Relaxed point defects in InScRb2O4 (P2/m)

Each is one defect in a periodic cell, named by the atoms that it adds and removes. Nearby atoms may have rearranged, and its site needn't be the most stable one. Unless it was free, the lattice is the bulk crystal's, which may come from another functional.

One O vacancy (In8O31Rb16Sc8, charge +2), loosely relaxed in r2SCAN:
63
Lattice="-3.8059 6.5812 -6.4076 -3.8059 -6.5812 -6.4076 -11.4542 0 0.0222" pbc="T T T"
In -19.036 0.001 -12.768
O -9.546 0.002 -11.716
Rb -8.564 -1.655 -9.593
Rb -14.313 -1.641 -9.575
Rb -11.407 0.003 -9.606
Rb -5.714 0 -9.576
Rb -14.308 1.639 -9.571
Rb -8.563 1.657 -9.594
O -13.322 -3.237 -7.563
O -13.32 3.244 -7.559
O -4.75 -4.929 -7.49
O -7.58 -3.314 -7.471
O -10.529 -1.661 -7.484
O -4.807 -1.633 -7.517
O -13.298 -0.002 -7.494
O -7.562 0.002 -7.511
O -4.805 1.637 -7.518
O -10.526 1.664 -7.483
O -7.58 3.316 -7.472
O -4.749 4.93 -7.491
O -10.558 -5.019 -7.374
O -10.56 5.02 -7.376
Sc -12.514 -4.722 -6.527
Sc -12.512 4.731 -6.518
Sc -6.619 -4.927 -6.402
In -9.534 -3.295 -6.377
In -3.846 -3.261 -6.388
Sc -12.392 -1.584 -6.381
Sc -6.692 -1.637 -6.394
In -9.518 -0.001 -6.414
In -3.834 0.002 -6.385
Sc -12.394 1.581 -6.387
Sc -6.689 1.641 -6.394
In -9.532 3.3 -6.378
In -3.847 3.263 -6.384
Sc -6.617 4.928 -6.403
O -8.567 -4.97 -5.286
O -14.223 -4.914 -5.282
O -11.538 -3.315 -5.311
O -5.776 -3.291 -5.309
O -14.277 -1.646 -5.3
O -8.56 -1.643 -5.286
O -11.509 0.002 -5.306
O -5.791 0.002 -5.302
O -14.275 1.649 -5.3
O -8.56 1.645 -5.289
O -11.538 3.314 -5.314
O -5.777 3.294 -5.307
O -14.226 4.917 -5.28
O -8.564 4.972 -5.285
Rb -7.607 -3.289 -3.228
Rb -1.913 -3.267 -3.191
Rb -10.507 -1.627 -3.23
Rb -4.776 -1.648 -3.217
Rb -13.352 0.001 -3.175
Rb -7.641 0.002 -3.178
Rb -10.506 1.632 -3.226
Rb -4.775 1.65 -3.218
Rb -7.609 3.289 -3.226
Rb -1.912 3.271 -3.191
O -3.696 0 -1.138
O -9.381 0.002 -0.934
In -5.538 0 -0.105

One Rb vacancy (In8O32Rb15Sc8, charge -1), loosely relaxed in r2SCAN:
63
Lattice="-3.8059 6.5812 -6.4076 -3.8059 -6.5812 -6.4076 -11.4542 0 0.0222" pbc="T T T"
O -9.577 -0.009 -11.773
O -15.314 0.008 -11.706
Rb -11.411 -3.263 -9.599
Rb -5.734 -3.261 -9.617
Rb -14.299 -1.608 -9.597
Rb -8.57 -1.49 -9.605
Rb -11.326 0.072 -9.595
Rb -5.815 0.067 -9.62
Rb -14.298 1.646 -9.596
Rb -11.325 3.218 -9.597
Rb -5.82 3.229 -9.624
O -10.518 -4.937 -7.508
O -4.803 -4.935 -7.548
O -13.292 -3.278 -7.505
O -7.589 -3.283 -7.51
O -10.517 -1.642 -7.493
O -4.791 -1.635 -7.53
O -13.281 0.005 -7.49
O -4.792 1.646 -7.515
O -13.281 3.286 -7.486
O -10.515 4.93 -7.496
O -4.787 4.922 -7.534
O -7.562 -0.006 -7.448
O -10.526 1.645 -7.441
O -7.561 3.294 -7.445
Sc -12.403 -4.943 -6.407
Sc -6.653 -4.941 -6.388
In -9.533 -3.29 -6.397
In -3.813 -3.301 -6.413
Sc -12.394 -1.649 -6.391
Sc -6.672 -1.647 -6.407
In -15.259 0.003 -6.393
In -9.522 0.003 -6.399
Sc -12.39 1.639 -6.387
Sc -6.682 1.639 -6.418
In -15.261 3.288 -6.39
In -9.523 3.286 -6.398
Sc -12.392 4.934 -6.394
Sc -6.667 4.934 -6.41
O -5.776 -3.284 -5.366
O -14.263 -4.939 -5.345
O -8.546 -4.937 -5.298
O -11.512 -3.299 -5.3
O -8.547 -1.659 -5.276
O -14.277 -1.65 -5.3
O -11.497 -0.01 -5.282
O -5.746 -0.011 -5.299
O -14.271 1.646 -5.28
O -8.538 1.645 -5.266
O -11.501 3.303 -5.283
O -5.749 3.304 -5.3
O -14.274 4.942 -5.3
O -8.543 4.949 -5.277
Rb -4.758 -1.806 -3.201
Rb -10.495 -1.683 -3.192
Rb -7.602 -0.031 -3.195
Rb -1.925 -0.036 -3.211
Rb -10.493 1.644 -3.187
Rb -4.766 1.645 -3.205
O -9.482 -0.013 -1.103
O -3.783 -0.009 -1.106
In -11.46 0.009 0.009
In -5.724 -0.002 0.007
